Relaxed crystal structures

TlGaF4 (I4/mcm), relaxed in PBE:
{"group": "I4/mcm", "cell": {"a": 5.384, "c": 13.046}, "sites": [["Ga", "4c", 0, 0, 0], ["Tl", "4b", 0, 0.5, 0.25], ["F", "8h", 0.1916, 0.6916, 0], ["F", "8f", 0, 0, 0.1433]]}

Tl3GaF6 (P21/c), relaxed in PBE:
{"group": "P2_1/n", "cell": {"a": 6.115, "b": 6.864, "c": 9.204, "beta": 89.67}, "sites": [["Ga", "2a", 0, 0, 0], ["Tl", "2d", 0, 0, 0.5], ["Tl", "4e", 0.5105, 0.9618, 0.2357], ["F", "4e", 0.0614, 0.061, 0.2015], ["F", "4e", 0.7331, 0.1538, 0.0102], ["F", "4e", 0.1674, 0.2246, 0.9392]]}

LiTl2GaF6 (Fm-3m), relaxed in PBE:
{"group": "Fm-3m", "cell": {"a": 8.382}, "sites": [["Ga", "4a", 0, 0, 0], ["Li", "4b", 0.5, 0.5, 0.5], ["Tl", "8c", 0.25, 0.25, 0.25], ["F", "24e", 0.2324, 0, 0]]}

LiPbGaF6 (P-31c), relaxed in PBE:
{"group": "P-31c", "cell": {"a": 5.283, "c": 10.591}, "sites": [["Pb", "2b", 0, 0, 0], ["Li", "2c", "1/3", "2/3", 0.25], ["Ga", "2d", "2/3", "1/3", 0.25], ["F", "12i", 0.3808, 0.0194, 0.1471]]}

Pb2GaF7 (I-42d), relaxed in PBE:
{"group": "I-42d", "cell": {"a": 8.109, "c": 9.752}, "sites": [["F", "4a", 0, 0, 0], ["Ga", "4b", 0, 0, 0.5], ["Pb", "8d", 0.1276, 0.25, 0.125], ["F", "8c", 0, 0, 0.3033], ["F", "16e", 0.3507, 0.3138, -0.01]]}

TlPbGaF6 (P3), relaxed in PBE:
{"group": "P3", "cell": {"a": 5.848, "c": 4.789}, "sites": [["Ga", "1a", 0, 0, 0], ["Pb", "1b", "1/3", "2/3", 0.599], ["Tl", "1c", "2/3", "1/3", 0.2269], ["F", "3d", 0.1938, -0.1237, 0.2302], ["F", "3d", -0.2245, 0.0802, 0.7782]]}

Tl2GaF5 (P21/m), relaxed in PBE:
{"group": "P2_1/m", "cell": {"a": 7.894, "b": 5.813, "c": 7.785, "beta": 113.21}, "sites": [["Ga", "2e", 0.1389, 0.25, 0.928], ["F", "2a", 0, 0, 0], ["F", "4f", 0.2667, 0.0131, 0.8588], ["F", "2e", 0.3026, 0.25, 0.1797], ["F", "2e", 0.9437, 0.25, 0.6901], ["Tl", "2e", 0.0506, 0.25, 0.358], ["Tl", "2e", 0.575, 0.25, 0.8275]]}

Tl3GaF6 (C2/c), relaxed in PBE:
{"group": "C2/c", "cell": {"a": 11.059, "b": 6.147, "c": 11.715, "beta": 106.49}, "sites": [["Tl", "4e", 0, 0.2369, 0.25], ["Tl", "8f", 0.1254, 0.2555, 0.6141], ["Ga", "4c", 0.25, 0.25, 0], ["F", "8f", 0.1059, 0.1998, 0.0601], ["F", "8f", 0.1688, 0.0861, 0.8581], ["F", "8f", 0.1753, 0.4816, 0.4246]]}

Hg2GaF5 (Immm), relaxed in PBE:
{"group": "Immm", "cell": {"a": 9.4, "b": 6.846, "c": 3.998}, "sites": [["Ga", "2a", 0, 0, 0], ["F", "2c", 0.5, 0.5, 0], ["F", "8n", 0.1478, 0.1896, 0], ["Hg", "4e", 0.3623, 0, 0]]}

Tl3GaF6 (R-3), relaxed in PBE:
{"group": "R-3", "cell": {"a": 6.705, "c": 14.803}, "sites": [["Tl", "3a", 0, 0, 0], ["Tl", "6c", 0, 0, 0.2612], ["Ga", "3b", 0, 0, 0.5], ["F", "18f", 0.046, 0.2532, 0.5771]]}
